Relaxed crystal structures

LaCoC2 (Amm2), relaxed in r2SCAN:
{"group": "Amm2", "cell": {"a": 3.937, "b": 4.528, "c": 6.108}, "sites": [["La", "2a", 0, 0, 0], ["Co", "2b", 0.5, 0, 0.3872], ["C", "4e", 0.5, 0.1513, 0.6919]]}
